Relaxed structures: SrPbHf2O6

In SrPbHf2O6, a fraction x of the O atoms was replaced by S. Every composition used one cell of 10 atoms with 6 of these sites, and the atoms and the lattice relaxed.

SrPbHf2S4O2 (Imm2), relaxed in r2SCAN:
{"group": "Imm2", "cell": {"a": 7.286, "b": 7.901, "c": 7.194}, "sites": [["Hf", "4d", 0, 0.2468, 0.4934], ["O", "2a", 0, 0, 0.5522], ["O", "2b", 0, 0.5, 0.5448], ["Pb", "2b", 0, 0.5, 0.9026], ["S", "8e", 0.2413, 0.2437, 0.2478], ["Sr", "2a", 0, 0, 0.9494]]}

SrPbHf2S5O (Imm2), unstable to distortion according to a learned potential, relaxed in r2SCAN:
{"group": "Imm2", "cell": {"a": 7.038, "b": 8.863, "c": 7.065}, "sites": [["Hf", "4d", 0, 0.2736, 0.4823], ["O", "2b", 0, 0.5, 0.4456], ["Pb", "2b", 0, 0.5, 0.9587], ["S", "2a", 0, 0, 0.581], ["S", "8e", 0.2475, 0.2993, 0.7462], ["Sr", "2a", 0, 0, 0.9926]]}

SrPbHf2S6 (Imm2), unstable to distortion according to a learned potential, relaxed in r2SCAN:
{"group": "Imm2", "cell": {"a": 6.957, "b": 9.667, "c": 7.018}, "sites": [["Hf", "4d", 0, 0.2497, 0.4941], ["Pb", "2b", 0, 0.5, 0.9537], ["S", "2a", 0, 0, 0.5927], ["S", "2b", 0, 0.5, 0.3915], ["S", "8e", 0.2469, 0.3067, 0.7476], ["Sr", "2a", 0, 0, 0.0109]]}
